Relaxed point defects in Ca2SSe (P63/mmc)

Each is one defect in a periodic cell, named by the atoms that it adds and removes. Nearby atoms may have rearranged, and its site needn't be the most stable one. Unless it was free, the lattice is the bulk crystal's, which may come from another functional.

One S vacancy (Ca28S13Se14, charge +2), loosely relaxed in r2SCAN+rVV10:
55
Lattice="-8.1283 -7.0393 0 -10.1603 3.5196 0 0 0 -13.6594" pbc="T T T"
S -6.114 -3.555 -13.654
S -8.15 0.034 -13.653
S -4.024 0.007 -13.655
Ca -12.16 -4.685 -12.031
Ca -14.236 -1.203 -12.033
Ca -6.096 -1.172 -12.028
Ca -10.182 -1.147 -12.033
Ca -8.126 -4.489 -11.917
Ca -2.212 -1.273 -11.917
Ca -7.95 2.246 -11.918
Se -10.111 -5.884 -10.31
Se -16.296 -2.376 -10.309
Se -12.194 -2.343 -10.255
Se -10.165 1.228 -10.311
Se -4.123 -2.384 -10.207
Se -8.135 -2.275 -10.208
Se -6.032 1.145 -10.208
Ca -12.162 -4.685 -8.445
Ca -8.116 -4.694 -8.426
Ca -14.235 -1.2 -8.444
Ca -6.096 -1.171 -8.396
Ca -2.038 -1.161 -8.428
Ca -10.182 -1.148 -8.444
Ca -8.134 2.341 -8.425
S -14.232 -3.533 -6.842
S -10.141 -3.52 -6.843
S -6.089 -3.533 -6.817
S -12.201 0.02 -6.843
S -8.145 0.003 -6.819
S -4.054 0.017 -6.817
S -0.002 0 -6.829
Ca -12.19 -2.343 -5.266
Ca -10.154 -5.855 -5.232
Ca -16.252 -2.356 -5.236
Ca -8.109 -2.368 -5.214
Ca -4.055 -2.316 -5.214
Ca -10.17 1.174 -5.233
Ca -6.127 1.169 -5.215
Se -12.258 -4.658 -3.453
Se -10.154 -1.242 -3.452
Se -14.166 -1.135 -3.453
Se -6.096 -1.173 -3.406
Se -1.99 -1.141 -3.351
Se -8.177 2.37 -3.35
Se -8.12 -4.745 -3.348
Ca -10.339 -5.759 -1.744
Ca -16.077 -2.244 -1.74
Ca -10.161 0.969 -1.743
Ca -8.108 -2.368 -1.629
Ca -12.19 -2.343 -1.63
Ca -4.054 -2.313 -1.629
Ca -6.129 1.169 -1.629
S -10.136 -3.551 -0.004
S -14.261 -3.523 -0.005
S -12.177 0.042 -0.006

One S vacancy (Ca28S13Se14, charge +1, atomic moments summing to 0.2 μB), loosely relaxed in r2SCAN+rVV10:
55
Lattice="-8.1283 -7.0393 0 -10.1603 3.5196 0 0 0 -13.6594" pbc="T T T"
S -6.102 -3.539 -13.656
S -8.139 0.019 -13.655
S -4.043 0.003 -13.657
Ca -12.179 -4.684 -12.035
Ca -8.127 -4.615 -11.99
Ca -14.225 -1.187 -12.035
Ca -10.173 -1.163 -12.036
Ca -6.096 -1.173 -12.033
Ca -2.1 -1.21 -11.991
Ca -8.061 2.308 -11.99
Se -10.141 -5.87 -10.274
Se -16.272 -2.357 -10.274
Se -10.165 1.195 -10.273
Se -4.076 -2.355 -10.235
Se -12.192 -2.344 -10.249
Se -8.132 -2.329 -10.235
Se -6.081 1.17 -10.235
Ca -12.18 -4.683 -8.448
Ca -8.122 -4.697 -8.438
Ca -14.224 -1.185 -8.448
Ca -10.173 -1.164 -8.448
Ca -6.096 -1.171 -8.428
Ca -2.03 -1.163 -8.438
Ca -8.136 2.347 -8.438
S -8.128 -7.038 -6.83
S -14.229 -3.527 -6.833
S -10.15 -3.519 -6.833
S -6.091 -3.527 -6.827
S -12.197 0.012 -6.833
S -8.138 0.003 -6.827
S -4.059 0.011 -6.827
Ca -10.152 -5.863 -5.222
Ca -16.259 -2.353 -5.222
Ca -8.116 -2.352 -5.212
Ca -12.192 -2.344 -5.232
Ca -4.064 -2.331 -5.212
Ca -10.165 1.181 -5.222
Ca -6.108 1.168 -5.211
Se -12.207 -4.686 -3.425
Se -8.124 -4.711 -3.387
Se -14.213 -1.162 -3.425
Se -10.156 -1.187 -3.425
Se -6.096 -1.172 -3.411
Se -2.016 -1.159 -3.386
Se -8.147 2.354 -3.386
Ca -10.227 -5.823 -1.67
Ca -16.188 -2.307 -1.669
Ca -10.161 1.099 -1.67
Ca -8.115 -2.353 -1.624
Ca -12.192 -2.343 -1.627
Ca -4.063 -2.329 -1.625
Ca -6.109 1.168 -1.625
S -14.246 -3.52 -0.003
S -10.149 -3.534 -0.005
S -12.186 0.023 -0.004

One Se vacancy (Ca28S14Se13, charge +2), relaxed in r2SCAN+rVV10:
55
Lattice="-8.1283 -7.0393 0 -10.1603 3.5196 0 0 0 -13.6594" pbc="T T T"
S -14.17 -3.548 -13.641
S -4.109 -0.039 -13.64
S -8.136 0.052 -13.642
Ca -12.176 -4.71 -12.011
Ca -8.127 -4.698 -12.039
Ca -14.21 -1.168 -12.029
Ca -10.176 -1.172 -12.029
Ca -6.115 -1.187 -12.012
Ca -2.028 -1.195 -12.029
Ca -8.125 2.361 -12.013
Se -10.145 -5.886 -10.249
Se -12.186 -2.355 -10.249
Se -8.149 -2.355 -10.248
Se -4.07 -2.353 -10.249
Se -16.249 -2.33 -10.249
Se -10.158 1.176 -10.249
Se -6.096 1.168 -10.249
Ca -12.176 -4.709 -8.486
Ca -8.127 -4.698 -8.458
Ca -14.21 -1.167 -8.468
Ca -10.177 -1.172 -8.468
Ca -6.115 -1.186 -8.485
Ca -2.028 -1.195 -8.468
Ca -8.125 2.361 -8.485
S -14.17 -3.547 -6.857
S -4.109 -0.039 -6.858
S -8.136 0.052 -6.856
S -8.127 -7.005 -6.777
S -10.127 -3.544 -6.779
S -6.128 -3.544 -6.778
S -12.191 -0.005 -6.812
Ca -10.304 -5.958 -5.333
Ca -16.107 -2.433 -5.334
Ca -8.13 -2.185 -5.334
Ca -12.166 -2.352 -5.222
Ca -4.074 -2.372 -5.222
Ca -10.171 1.189 -5.222
Ca -6.095 1.167 -5.223
Se -12.12 -4.714 -3.419
Se -14.284 -1.189 -3.419
Se -10.119 -1.229 -3.42
Se -6.146 -1.236 -3.42
Se -2.007 -1.117 -3.419
Se -8.148 2.41 -3.419
Ca -12.166 -2.352 -1.618
Ca -4.074 -2.372 -1.617
Ca -10.171 1.189 -1.617
Ca -6.095 1.167 -1.617
Ca -10.304 -5.958 -1.506
Ca -16.107 -2.433 -1.505
Ca -8.13 -2.185 -1.505
S -8.127 -7.005 -0.061
S -10.126 -3.544 -0.059
S -6.128 -3.544 -0.061
S -12.191 -0.005 -0.026

One Se vacancy (Ca28S14Se13, charge +1, atomic moments summing to 0.2 μB), loosely relaxed in r2SCAN+rVV10:
55
Lattice="-8.1283 -7.0393 0 -10.1603 3.5196 0 0 0 -13.6594" pbc="T T T"
Ca -12.189 -4.698 -12.031
Ca -8.127 -4.698 -12.038
Ca -14.217 -1.174 -12.038
Ca -10.168 -1.176 -12.037
Ca -6.098 -1.181 -12.03
Ca -2.028 -1.186 -12.037
Ca -8.129 2.345 -12.031
Se -10.156 -5.877 -10.249
Se -12.19 -2.351 -10.249
Se -8.136 -2.351 -10.248
Se -4.064 -2.352 -10.25
Se -16.251 -2.344 -10.249
Se -10.159 1.169 -10.248
Se -6.096 1.169 -10.249
Ca -12.189 -4.698 -8.468
Ca -8.127 -4.699 -8.459
Ca -14.217 -1.172 -8.46
Ca -10.168 -1.177 -8.46
Ca -6.098 -1.181 -8.467
Ca -2.028 -1.186 -8.461
Ca -8.129 2.345 -8.466
S -8.127 -7.028 -6.81
S -14.216 -3.529 -6.833
S -10.147 -3.534 -6.81
S -6.109 -3.532 -6.81
S -12.191 -0.004 -6.823
S -8.127 0.003 -6.832
S -4.069 -0.009 -6.836
Ca -10.207 -5.9 -5.257
Ca -16.206 -2.378 -5.258
Ca -8.129 -2.299 -5.258
Ca -12.185 -2.351 -5.219
Ca -4.066 -2.358 -5.218
Ca -10.163 1.174 -5.218
Ca -6.094 1.166 -5.214
Se -12.148 -4.706 -3.419
Se -14.261 -1.178 -3.419
Se -10.143 -1.21 -3.419
Se -6.12 -1.215 -3.42
Se -2.014 -1.143 -3.419
Se -8.137 2.38 -3.419
Ca -10.206 -5.9 -1.581
Ca -16.207 -2.377 -1.581
Ca -12.185 -2.351 -1.621
Ca -4.066 -2.358 -1.62
Ca -8.129 -2.298 -1.581
Ca -10.163 1.174 -1.62
Ca -6.094 1.166 -1.625
S -8.126 -7.028 -0.028
S -14.216 -3.53 -0.006
S -10.146 -3.533 -0.028
S -6.11 -3.531 -0.028
S -12.191 -0.004 -0.016
S -8.127 0.003 -0.005
S -4.07 -0.009 -0.003

One Ca vacancy (Ca27S14Se14, charge -2), relaxed in r2SCAN+rVV10:
55
Lattice="-8.1283 -7.0393 0 -10.1603 3.5196 0 0 0 -13.6594" pbc="T T T"
S -14.237 -3.516 -13.657
S -8.118 -0.006 -13.656
S -4.062 0.016 -13.657
S -12.193 0.004 -13.643
Ca -12.126 -4.678 -12.039
Ca -14.296 -1.158 -12.042
Ca -10.134 -1.236 -12.041
Ca -6.121 -1.235 -12.038
Ca -1.99 -1.11 -12.042
Ca -8.173 2.407 -12.04
Se -6.098 1.177 -10.266
Se -10.234 -5.899 -10.199
Se -16.184 -2.385 -10.198
Se -4.059 -2.352 -10.237
Se -12.186 -2.332 -10.24
Se -8.126 -2.261 -10.2
Se -10.174 1.18 -10.24
Ca -8.127 -4.69 -8.688
Ca -12.193 -4.703 -8.466
Ca -14.23 -1.186 -8.458
Ca -10.143 -1.168 -8.461
Ca -6.109 -1.162 -8.466
Ca -2.044 -1.154 -8.46
Ca -8.116 2.359 -8.466
S -8.129 -7.028 -6.842
S -14.213 -3.526 -6.805
S -10.154 -3.519 -6.841
S -6.103 -3.519 -6.842
S -12.191 0.003 -6.822
S -8.125 0.018 -6.808
S -4.079 -0.001 -6.807
Ca -10.151 -5.854 -5.222
Ca -12.179 -2.353 -5.21
Ca -8.125 -2.353 -5.222
Ca -16.269 -2.34 -5.223
Ca -4.078 -2.347 -5.211
Ca -10.157 1.192 -5.211
Ca -6.095 1.177 -5.194
Se -12.187 -4.703 -3.415
Se -8.129 -4.69 -3.421
Se -14.236 -1.178 -3.435
Se -10.148 -1.176 -3.434
Se -6.111 -1.168 -3.414
Se -2.032 -1.156 -3.435
Se -8.12 2.361 -3.415
Ca -12.21 -2.331 -1.613
Ca -4.046 -2.333 -1.613
Ca -10.161 1.156 -1.612
Ca -6.096 1.178 -1.596
Ca -10.118 -5.835 -1.544
Ca -8.126 -2.395 -1.545
Ca -16.302 -2.319 -1.545
S -10.246 -3.465 -0.067
S -6.011 -3.469 -0.067
S -10.163 3.427 -0.068

One Ca vacancy (Ca27S14Se14, charge -1, atomic moments summing to 0.6 μB), relaxed in r2SCAN+rVV10:
55
Lattice="-8.1283 -7.0393 0 -10.1603 3.5196 0 0 0 -13.6594" pbc="T T T"
S -12.192 0 -13.652
Ca -12.135 -4.664 -12.086
Ca -10.14 -1.227 -12.064
Ca -6.119 -1.238 -12.069
Ca -14.293 -1.145 -12.071
Ca -1.987 -1.131 -12.08
Ca -8.169 2.393 -12.077
Se -6.073 1.156 -10.262
Se -10.242 -5.904 -10.218
Se -16.195 -2.397 -10.21
Se -12.211 -2.347 -10.239
Se -8.141 -2.29 -10.206
Se -4.065 -2.342 -10.237
Se -10.167 1.178 -10.243
Ca -8.119 -4.681 -8.608
Ca -12.196 -4.683 -8.427
Ca -14.227 -1.169 -8.435
Ca -10.144 -1.162 -8.445
Ca -6.11 -1.166 -8.439
Ca -2.032 -1.169 -8.434
Ca -8.118 2.351 -8.439
S -8.126 -7.026 -6.842
S -14.218 -3.516 -6.81
S -10.153 -3.517 -6.839
S -6.103 -3.52 -6.837
S -12.189 0.001 -6.82
S -8.126 0.015 -6.808
S -4.072 0.002 -6.816
Ca -10.152 -5.855 -5.21
Ca -12.182 -2.351 -5.196
Ca -8.126 -2.35 -5.206
Ca -16.269 -2.34 -5.206
Ca -4.073 -2.343 -5.202
Ca -10.155 1.192 -5.199
Ca -6.095 1.179 -5.191
Se -12.187 -4.703 -3.417
Se -8.13 -4.687 -3.423
Se -14.235 -1.172 -3.435
Se -10.147 -1.171 -3.432
Se -6.106 -1.161 -3.418
Se -2.031 -1.152 -3.434
Se -8.114 2.363 -3.415
Ca -8.125 -2.399 -1.552
Ca -16.307 -2.316 -1.555
Ca -12.21 -2.334 -1.624
Ca -4.049 -2.332 -1.62
Ca -10.16 1.161 -1.619
Ca -6.094 1.177 -1.602
Ca -10.115 -5.834 -1.549
S -10.245 -3.462 -0.068
S -6.013 -3.471 -0.07
S -10.161 3.43 -0.064
S -14.241 -3.511 -0.002
S -8.12 -0.01 0
S -4.061 0.015 0.001

S in place of one Ca atom (Ca27S15Se14, charge -2), relaxed in r2SCAN+rVV10:
56
Lattice="-8.1283 -7.0393 0 -10.1603 3.5196 0 0 0 -13.6594" pbc="T T T"
S -14.186 -3.506 -13.655
S -4.041 0.033 -13.653
S -12.165 0.037 -13.647
Ca -14.255 -1.151 -12.051
Ca -10.1 -1.209 -12.069
Ca -1.927 -1.05 -12.061
Ca -8.134 2.425 -12.058
Ca -11.999 -4.661 -12.036
Ca -6.085 -1.22 -12.04
S -9.344 -5.46 -11.479
Se -6.092 1.203 -10.264
Se -16.108 -2.396 -10.18
Se -4.029 -2.372 -10.232
Se -12.136 -2.322 -10.232
Se -8.099 -2.206 -10.195
Se -10.162 1.208 -10.237
Se -10.561 -6.082 -9.753
Ca -8.155 -4.713 -8.825
Ca -6.078 -1.143 -8.47
Ca -8.118 2.36 -8.462
Ca -12.365 -4.534 -8.355
Ca -14.24 -1.167 -8.439
Ca -10.102 -1.179 -8.449
Ca -1.99 -1.375 -8.34
S -6.1 -3.506 -6.854
S -10.158 -3.51 -6.846
S -12.173 -0.066 -6.771
S -8.101 0.029 -6.81
S -4.055 0.022 -6.837
S -10.151 3.516 -6.847
S -14.267 -3.485 -6.742
Ca -10.135 -5.852 -5.238
Ca -12.164 -2.364 -5.173
Ca -16.294 -2.313 -5.217
Ca -8.115 -2.349 -5.242
Ca -4.077 -2.337 -5.207
Ca -10.122 1.196 -5.198
Ca -6.084 1.174 -5.178
Se -10.125 -1.172 -3.462
Se -2.015 -1.153 -3.451
Se -12.163 -4.702 -3.418
Se -8.117 -4.671 -3.43
Se -6.086 -1.158 -3.424
Se -14.229 -1.147 -3.446
Se -8.09 2.368 -3.432
Ca -8.085 -2.365 -1.568
Ca -16.251 -2.308 -1.57
Ca -12.221 -2.288 -1.64
Ca -4.019 -2.308 -1.606
Ca -10.125 1.12 -1.649
Ca -6.065 1.199 -1.595
Ca -10.076 -5.818 -1.537
S -10.242 -3.356 -0.185
S -10.063 3.372 -0.198
S -5.987 -3.463 -0.065
S -8.075 0.01 0.001

S in place of one Ca atom (Ca27S15Se14, charge -4), relaxed in r2SCAN+rVV10:
56
Lattice="-8.1283 -7.0393 0 -10.1603 3.5196 0 0 0 -13.6594" pbc="T T T"
S -8.093 -0.037 -13.658
S -14.308 -3.597 -13.648
S -4.085 -0.059 -13.639
S -12.097 -0.042 -13.627
S -8.116 -3.551 -12.319
Ca -12.221 -4.743 -12.051
Ca -14.19 -1.221 -12.061
Ca -9.984 -1.518 -12.034
Ca -6.253 -1.528 -12.019
Ca -2.02 -1.199 -12.046
Ca -8.188 2.293 -12.019
Se -10.389 -6.008 -10.204
Se -16.028 -2.508 -10.203
Se -12.136 -2.353 -10.198
Se -4.084 -2.416 -10.198
Se -10.235 1.202 -10.201
Se -6.075 1.169 -10.217
Ca -8.118 -4.439 -9.851
Se -8.137 -1.682 -9.8
Ca -12.189 -4.68 -8.431
Ca -14.256 -1.192 -8.407
Ca -2.023 -1.151 -8.408
Ca -8.145 2.298 -8.424
Ca -10.258 -1.102 -8.298
Ca -5.994 -1.101 -8.313
S -14.237 -3.543 -6.789
S -10.207 -3.484 -6.791
S -6.071 -3.492 -6.801
S -12.246 0.03 -6.757
S -10.164 3.453 -6.788
S -8.113 0.04 -6.664
S -4.027 0.045 -6.742
Ca -16.313 -2.338 -5.257
Ca -10.107 -5.816 -5.234
Ca -12.195 -2.372 -5.195
Ca -8.133 -2.372 -5.175
Ca -4.103 -2.327 -5.192
Ca -10.143 1.172 -5.159
Ca -6.101 1.17 -5.139
Se -14.287 -1.173 -3.529
Se -1.969 -1.137 -3.456
Se -12.209 -4.73 -3.439
Se -8.136 -4.715 -3.376
Se -10.168 -1.214 -3.394
Se -6.112 -1.203 -3.372
Se -8.111 2.351 -3.382
Ca -12.401 -2.275 -1.692
Ca -3.881 -2.283 -1.687
Ca -10.113 1.082 -1.581
Ca -6.087 1.113 -1.576
Ca -10.166 -5.879 -1.527
Ca -16.311 -2.383 -1.534
Ca -8.122 -2.63 -1.251
S -5.589 -3.582 -0.29
S -10.666 -3.543 -0.28
S -10.182 3.358 -0.047

S in place of one Ca atom (Ca27S15Se14, charge +1, atomic moments summing to 0.6 μB), loosely relaxed in r2SCAN+rVV10:
56
Lattice="-8.1283 -7.0393 0 -10.1603 3.5196 0 0 0 -13.6594" pbc="T T T"
Ca -12.22 -4.628 -12.157
Ca -10.21 -1.211 -12.154
Ca -1.982 -1.209 -12.169
Ca -14.236 -1.11 -12.16
Ca -8.167 2.287 -12.163
Ca -6.047 -1.186 -12.142
S -8.137 -4.745 -11.021
Se -10.09 -5.841 -10.328
Se -16.33 -2.345 -10.321
Se -12.263 -2.333 -10.264
Se -8.149 -2.335 -10.29
Se -4.031 -2.305 -10.265
Se -10.135 1.137 -10.268
Se -6.072 1.183 -10.275
Ca -12.252 -4.627 -8.429
Ca -10.228 -1.172 -8.427
Ca -1.994 -1.226 -8.426
Ca -14.203 -1.106 -8.422
Ca -6.031 -1.144 -8.44
Ca -8.147 2.268 -8.433
Ca -8.129 -4.662 -8.225
S -14.264 -3.497 -6.88
S -8.128 -0.034 -6.873
S -4.029 0.029 -6.887
S -10.192 -3.51 -6.837
S -6.082 -3.492 -6.838
S -12.196 0.005 -6.829
S -10.152 3.508 -6.849
Ca -10.173 -5.874 -5.172
Ca -16.246 -2.348 -5.172
Ca -12.222 -2.342 -5.183
Ca -8.134 -2.324 -5.168
Ca -4.056 -2.317 -5.186
Ca -10.149 1.161 -5.187
Ca -6.096 1.175 -5.213
Se -12.198 -4.702 -3.443
Se -8.131 -4.69 -3.443
Se -14.242 -1.16 -3.439
Se -10.166 -1.187 -3.44
Se -6.106 -1.163 -3.441
Se -2.021 -1.165 -3.44
Se -8.119 2.351 -3.442
Ca -12.214 -2.352 -1.658
Ca -4.068 -2.327 -1.655
Ca -10.149 1.159 -1.66
Ca -6.098 1.172 -1.657
Ca -10.111 -5.841 -1.576
Ca -8.135 -2.407 -1.574
Ca -16.31 -2.313 -1.576
S -14.267 -3.513 -0.018
S -10.244 -3.485 -0.045
S -6.033 -3.47 -0.041
S -12.196 -0.004 -0.048
S -8.116 -0.037 -0.021
S -4.044 0.03 -0.013
S -10.154 3.43 -0.049

S in place of one Ca atom (Ca27S15Se14, charge -1, atomic moments summing to 0.6 μB), loosely relaxed in r2SCAN+rVV10:
56
Lattice="-8.1283 -7.0393 0 -10.1603 3.5196 0 0 0 -13.6594" pbc="T T T"
S -14.208 -3.508 -13.658
S -12.175 0.018 -13.648
S -8.086 0.009 -13.649
S -4.044 0.027 -13.647
Ca -12.123 -4.654 -12.085
Ca -1.981 -1.132 -12.09
Ca -14.271 -1.151 -12.046
Ca -10.114 -1.19 -12.05
Ca -6.097 -1.23 -12.037
Ca -8.12 2.398 -12.038
S -9.23 -5.329 -11.637
Se -6.063 1.186 -10.252
Se -16.141 -2.395 -10.182
Se -4.023 -2.355 -10.225
Se -12.146 -2.344 -10.239
Se -8.117 -2.227 -10.193
Se -10.171 1.22 -10.241
Se -10.436 -6.022 -9.954
Ca -8.09 -4.675 -8.702
Ca -6.082 -1.15 -8.459
Ca -8.114 2.355 -8.451
Ca -12.319 -4.565 -8.357
Ca -14.228 -1.177 -8.439
Ca -10.116 -1.171 -8.444
Ca -1.989 -1.336 -8.346
S -10.149 -3.52 -6.853
S -4.035 0.024 -6.856
S -8.12 -7.032 -6.85
S -14.247 -3.495 -6.759
S -6.096 -3.51 -6.849
S -12.172 -0.047 -6.781
S -8.104 0.024 -6.807
Ca -10.133 -5.852 -5.223
Ca -12.163 -2.362 -5.176
Ca -16.282 -2.32 -5.205
Ca -8.115 -2.347 -5.226
Ca -4.067 -2.336 -5.203
Ca -10.124 1.193 -5.19
Ca -6.084 1.176 -5.18
Se -12.167 -4.702 -3.409
Se -8.121 -4.673 -3.416
Se -14.226 -1.154 -3.441
Se -10.131 -1.179 -3.436
Se -6.085 -1.159 -3.424
Se -2.014 -1.156 -3.432
Se -8.101 2.368 -3.412
Ca -10.099 -5.83 -1.556
Ca -8.081 -2.365 -1.564
Ca -16.26 -2.297 -1.569
Ca -12.228 -2.3 -1.642
Ca -4.035 -2.321 -1.613
Ca -10.132 1.12 -1.638
Ca -6.079 1.188 -1.604
S -6 -3.468 -0.053
S -10.243 -3.383 -0.13
S -10.091 3.39 -0.119

S in place of one Ca atom (Ca27S15Se14, charge -3, atomic moments summing to 0.6 μB), relaxed in r2SCAN+rVV10:
56
Lattice="-8.1283 -7.0393 0 -10.1603 3.5196 0 0 0 -13.6594" pbc="T T T"
S -4.083 -0.06 -13.656
S -12.151 -0.054 -13.642
Ca -12.151 -4.737 -12.065
Ca -14.267 -1.214 -12.064
Ca -2.009 -1.172 -12.055
Ca -10.033 -1.438 -12.029
Ca -6.213 -1.437 -12.017
Ca -8.186 2.335 -12.038
S -8.104 -3.444 -11.8
Se -6.064 1.166 -10.266
Se -10.31 -5.973 -10.199
Se -16.109 -2.479 -10.194
Se -12.159 -2.359 -10.229
Se -4.079 -2.406 -10.22
Se -10.224 1.186 -10.235
Se -8.14 -1.733 -9.824
Ca -8.122 -4.509 -9.137
Ca -12.19 -4.701 -8.463
Ca -8.129 2.296 -8.459
Ca -14.248 -1.215 -8.449
Ca -2.029 -1.155 -8.443
Ca -10.293 -1.09 -8.336
Ca -5.969 -1.089 -8.35
S -10.164 -3.509 -6.858
S -6.108 -3.52 -6.869
S -14.222 -3.553 -6.81
S -12.256 0.018 -6.774
S -4.032 0.023 -6.755
S -10.157 3.496 -6.848
S -8.123 0.029 -6.72
Ca -16.293 -2.354 -5.267
Ca -10.111 -5.842 -5.248
Ca -12.186 -2.39 -5.214
Ca -8.132 -2.373 -5.214
Ca -4.112 -2.355 -5.201
Ca -10.154 1.183 -5.193
Ca -6.103 1.164 -5.167
Se -14.258 -1.203 -3.507
Se -2.009 -1.171 -3.465
Se -12.199 -4.741 -3.446
Se -8.13 -4.719 -3.419
Se -10.157 -1.213 -3.427
Se -6.123 -1.209 -3.399
Se -8.119 2.333 -3.411
Ca -12.31 -2.331 -1.676
Ca -3.954 -2.342 -1.669
Ca -10.154 -5.906 -1.571
Ca -16.295 -2.395 -1.582
Ca -10.144 1.099 -1.6
Ca -6.093 1.115 -1.59
Ca -8.124 -2.53 -1.398
S -10.461 -3.552 -0.252
S -5.796 -3.572 -0.255
S -10.174 3.387 -0.071
S -14.266 -3.584 -0.004
S -8.112 -0.043 -0.004

Se in place of one Ca atom (Ca27S14Se15, charge +2), loosely relaxed in r2SCAN+rVV10:
56
Lattice="-8.1283 -7.0393 0 -10.1603 3.5196 0 0 0 -13.6594" pbc="T T T"
S -8.122 -6.931 -13.553
S -6.186 -3.565 -13.554
S -10.074 -3.577 -13.546
Ca -12.237 -4.672 -12.09
Ca -10.204 -1.166 -12.087
Ca -2.017 -1.21 -12.09
Ca -14.208 -1.138 -12.083
Ca -6.068 -1.149 -12.089
Ca -8.124 2.305 -12.089
Se -8.141 -4.697 -11.795
Se -10.006 -5.772 -10.407
Se -8.14 -2.511 -10.395
Se -16.416 -2.257 -10.401
Se -12.25 -2.345 -10.25
Se -4.041 -2.295 -10.25
Se -10.129 1.136 -10.253
Se -6.091 1.175 -10.24
Ca -12.245 -4.631 -8.421
Ca -10.226 -1.186 -8.429
Ca -6.032 -1.158 -8.424
Ca -1.987 -1.216 -8.429
Ca -14.212 -1.107 -8.43
Ca -8.155 2.285 -8.426
Ca -8.129 -4.685 -8.323
S -14.268 -3.492 -6.871
S -8.132 -0.041 -6.874
S -4.025 0.024 -6.878
S -10.18 -3.517 -6.846
S -6.09 -3.505 -6.846
S -12.195 0.003 -6.825
S -10.154 3.511 -6.849
Ca -10.157 -5.866 -5.191
Ca -16.264 -2.34 -5.186
Ca -12.214 -2.346 -5.191
Ca -8.134 -2.346 -5.19
Ca -4.061 -2.326 -5.19
Ca -10.155 1.163 -5.191
Ca -6.096 1.174 -5.211
Se -12.191 -4.696 -3.415
Se -8.135 -4.689 -3.412
Se -14.237 -1.161 -3.404
Se -10.166 -1.186 -3.402
Se -6.104 -1.172 -3.416
Se -2.022 -1.169 -3.402
Se -8.132 2.348 -3.415
Ca -10.145 -5.856 -1.612
Ca -12.216 -2.351 -1.648
Ca -8.128 -2.365 -1.607
Ca -16.277 -2.33 -1.613
Ca -4.068 -2.325 -1.645
Ca -10.152 1.16 -1.647
Ca -6.099 1.173 -1.635
S -14.231 -3.505 -0.006
S -12.199 0 -0.033
S -8.143 -0.007 -0.004
S -4.054 -0.003 -0.003

Se in place of one Ca atom (Ca27S14Se15, charge -2), loosely relaxed in r2SCAN+rVV10:
56
Lattice="-8.1283 -7.0393 0 -10.1603 3.5196 0 0 0 -13.6594" pbc="T T T"
S -12.241 0.014 -13.652
Ca -10.173 -1.209 -12.057
Ca -6.162 -1.212 -12.07
Ca -14.396 -1.137 -12.071
Ca -2.026 -1.083 -12.073
Ca -8.242 2.45 -12.065
Ca -12.165 -4.653 -12.047
Se -7.024 -5.38 -11.553
Se -4.1 -2.358 -10.253
Se -6.135 1.165 -10.276
Se -10.338 -5.902 -10.176
Se -12.196 -2.294 -10.243
Se -8.17 -2.18 -10.182
Se -10.213 1.22 -10.243
Se -15.854 -2.573 -9.784
Ca -8.127 -4.695 -8.776
Ca -12.248 -4.676 -8.471
Ca -10.171 -1.178 -8.45
Ca -6.12 -1.158 -8.473
Ca -2.071 -1.12 -8.461
Ca -8.186 2.142 -8.362
Ca -14.08 -1.027 -8.345
S -8.15 -7.029 -6.858
S -10.174 -3.521 -6.863
S -6.108 -3.504 -6.861
S -14.248 -3.508 -6.832
S -8.147 -0.044 -6.756
S -4.109 0.017 -6.818
S -12.152 0.057 -6.779
Ca -10.173 -5.843 -5.249
Ca -12.2 -2.354 -5.214
Ca -8.142 -2.383 -5.226
Ca -16.288 -2.325 -5.243
Ca -4.11 -2.315 -5.21
Ca -10.162 1.214 -5.189
Ca -6.111 1.19 -5.194
Se -14.256 -1.162 -3.458
Se -10.184 -1.186 -3.465
Se -2.055 -1.135 -3.485
Se -12.22 -4.683 -3.436
Se -8.158 -4.683 -3.445
Se -6.137 -1.14 -3.446
Se -8.139 2.38 -3.428
Ca -4.027 -2.276 -1.668
Ca -10.205 1.11 -1.662
Ca -10.177 -5.809 -1.593
Ca -8.169 -2.354 -1.588
Ca -12.248 -2.318 -1.614
Ca -6.136 1.192 -1.608
Ca -16.348 -2.291 -1.547
S -6.01 -3.334 -0.231
S -10.284 3.363 -0.242
S -10.265 -3.452 -0.073
S -14.269 -3.51 -0.006
S -8.166 0.025 -0.012
S -4.097 0.051 -0.01

Se in place of one Ca atom (Ca27S14Se15, charge -4), loosely relaxed in r2SCAN+rVV10:
56
Lattice="-8.1283 -7.0393 0 -10.1603 3.5196 0 0 0 -13.6594" pbc="T T T"
S -8.088 -0.059 -13.655
S -14.31 -3.584 -13.647
S -12.119 -0.036 -13.627
S -4.067 -0.041 -13.641
Se -8.124 -3.755 -12.235
Ca -12.173 -4.726 -12.053
Ca -14.236 -1.213 -12.054
Ca -9.998 -1.515 -12.034
Ca -6.247 -1.538 -12.014
Ca -2.014 -1.191 -12.039
Ca -8.186 2.294 -12.021
Se -10.371 -6.009 -10.172
Se -16.048 -2.519 -10.174
Se -12.144 -2.351 -10.202
Se -4.084 -2.415 -10.198
Se -10.231 1.199 -10.206
Se -6.062 1.169 -10.241
Se -8.137 -1.674 -9.814
Ca -8.115 -4.451 -9.523
Ca -12.198 -4.686 -8.439
Ca -14.251 -1.203 -8.42
Ca -2.026 -1.161 -8.413
Ca -8.133 2.285 -8.431
Ca -10.259 -1.088 -8.311
Ca -5.995 -1.085 -8.331
S -14.233 -3.544 -6.79
S -10.186 -3.491 -6.823
S -6.092 -3.497 -6.834
S -12.251 0.027 -6.761
S -10.161 3.472 -6.813
S -8.113 0.041 -6.669
S -4.031 0.041 -6.745
Ca -16.313 -2.34 -5.262
Ca -10.11 -5.815 -5.239
Ca -12.189 -2.376 -5.209
Ca -8.134 -2.365 -5.18
Ca -4.11 -2.325 -5.204
Ca -10.144 1.181 -5.173
Ca -6.099 1.175 -5.144
Se -14.294 -1.165 -3.552
Se -1.963 -1.128 -3.473
Se -12.208 -4.723 -3.444
Se -8.134 -4.708 -3.388
Se -10.173 -1.212 -3.42
Se -6.112 -1.194 -3.383
Se -8.111 2.355 -3.386
Ca -3.864 -2.255 -1.703
Ca -12.427 -2.25 -1.706
Ca -10.114 1.059 -1.59
Ca -6.084 1.121 -1.571
Ca -10.145 -5.86 -1.519
Ca -16.33 -2.371 -1.523
Ca -8.122 -2.625 -1.265
S -10.668 -3.494 -0.319
S -5.587 -3.539 -0.322
S -10.178 3.315 -0.064
